Relaxed surfaces of Fe4Co3 (R-3m)

Miller indices refer to the conventional cell with roughly a = 4.0 Å, c = 17.1 Å. A slab's termination, or an adsorbate's site, needn't be the most stable one. Unless it was free, the lattice is the bulk crystal's, which may come from another functional.

A (11-20) slab (18 Co and 24 Fe atoms, net moment 101.2 μB), relaxed in r2SCAN:
42
Lattice="6.1698 0 0 -2.6094 6.4412 0 0 0 24.171" pbc="T T F"
Fe 2.268 0.934 7.032
Fe 0.602 2.78 7.046
Fe 2.958 3.661 7.046
Fe 1.293 5.507 7.032
Co 0 0 7.164
Co 4.538 1.808 7.162
Co -0.977 4.633 7.162
Fe 4.235 0.455 9.07
Co 0.322 1.391 9.08
Fe 2.585 2.299 9.056
Co -1.305 3.221 9.065
Fe 0.975 4.142 9.056
Co 3.238 5.05 9.08
Fe -0.675 5.986 9.07
Co 0 0 11.08
Fe 2.275 0.925 11.084
Co 4.55 1.84 11.083
Fe 0.626 2.76 11.084
Fe 2.935 3.681 11.084
Co -0.989 4.601 11.083
Fe 1.285 5.516 11.084
Fe 4.239 0.46 13.087
Co 0.315 1.381 13.088
Fe 2.59 2.295 13.087
Co -1.305 3.221 13.091
Fe 0.971 4.146 13.087
Co 3.245 5.06 13.088
Fe -0.679 5.981 13.087
Co 0 0 15.106
Fe 2.28 0.921 15.115
Co 4.543 1.83 15.091
Fe 0.63 2.765 15.101
Fe 2.931 3.676 15.101
Co -0.983 4.611 15.091
Fe 1.28 5.52 15.115
Co 0.327 1.413 17.009
Co -1.305 3.221 17.007
Co 3.233 5.029 17.009
Fe 4.263 0.44 17.125
Fe 2.598 2.286 17.139
Fe 0.963 4.155 17.139
Fe -0.703 6.001 17.125

A (10-17) slab (18 Co and 24 Fe atoms, net moment 101.1 μB), relaxed in r2SCAN:
42
Lattice="4.0124 0 0 -2.0062 9.9216 0 0 0 24.1842" pbc="T T F"
Fe 2.006 1.332 7.077
Fe 0 2.786 7.065
Fe 2.006 4.202 7.079
Fe 0 5.705 7.061
Co 2.006 7.116 7.16
Co 0 8.479 7.177
Co 2.006 9.859 7.185
Co 2.006 0.002 9.099
Co 0 1.409 9.059
Co 2.006 2.812 9.056
Fe 0 4.229 9.069
Fe 2.006 5.655 9.062
Fe 0 7.064 9.107
Fe 2.006 8.504 9.102
Fe 2.006 1.423 11.07
Co 0 2.834 11.068
Co 2.006 4.244 11.076
Co 0 5.652 11.09
Fe 2.006 7.058 11.118
Fe 0 8.491 11.104
Fe 2.006 9.911 11.107
Fe 0 1.414 13.077
Fe 2.006 2.833 13.08
Fe 0 4.266 13.066
Co 2.006 5.673 13.094
Co 0 7.08 13.108
Co 2.006 8.49 13.116
Fe 0 9.902 13.114
Co 2.006 1.401 15.085
Fe 0 2.82 15.082
Fe 2.006 4.26 15.077
Fe 0 5.67 15.122
Fe 2.006 7.096 15.115
Co 0 8.513 15.128
Co 2.006 9.915 15.125
Co 0 1.465 16.999
Co 2.006 2.845 17.007
Co 0 4.208 17.024
Fe 2.006 0.071 17.108
Fe 2.006 5.619 17.123
Fe 0 7.122 17.105
Fe 2.006 8.539 17.119

A (10-14) slab (12 Co and 16 Fe atoms, net moment 67.8 μB), relaxed in r2SCAN:
28
Lattice="4.0124 0 0 0 7.3597 0 0 0 24.55" pbc="T T F"
Fe 0 4.041 7.191
Fe 2.006 5.565 7.454
Co 0 6.853 7.942
Co 2.006 0.802 8.306
Co 0 2.112 8.657
Fe 2.006 3.48 8.857
Fe 0 4.885 9.354
Fe 2.006 6.243 9.775
Fe 0 0.266 10.175
Co 2.006 1.64 10.54
Co 0 2.99 10.917
Co 2.006 4.336 11.291
Fe 0 5.683 11.717
Fe 2.006 7.073 12.075
Fe 0 1.084 12.475
Fe 2.006 2.474 12.833
Co 0 3.821 13.259
Co 2.006 5.167 13.633
Co 0 6.517 14.01
Fe 2.006 0.531 14.375
Fe 0 1.914 14.775
Fe 2.006 3.272 15.196
Fe 0 4.677 15.693
Co 2.006 6.045 15.893
Co 0 7.355 16.244
Co 2.006 1.304 16.608
Fe 0 2.592 17.096
Fe 2.006 4.116 17.359

A (10-11) slab (9 Co and 12 Fe atoms, net moment 50.9 μB), relaxed in r2SCAN with the first 7 atoms held:
21
Lattice="4.0124 0 0 -2.0062 5.8345 0 0 0 23.8753" pbc="T T F"
Co 2.006 5.499 10.476
Fe 2.006 3.095 10.963
Co 2.006 0.69 11.45
Fe 0 4.119 11.937
Co 0 1.715 12.424
Fe 2.006 5.171 12.906
Fe 2.006 2.733 13.4
Co 0 4.868 7.277
Fe 0 2.339 7.584
Co 2.006 5.823 8.126
Fe 2.006 3.437 8.479
Co 2.006 1.076 8.938
Fe 0 4.477 9.507
Fe 0 2.044 9.977
Co 2.006 0.348 13.891
Fe 0 3.791 14.365
Co 0 1.337 14.955
Fe 2.006 4.79 15.419
Co 2.006 2.414 15.722
Fe 2.006 0.089 16.268
Fe 0 3.396 16.654
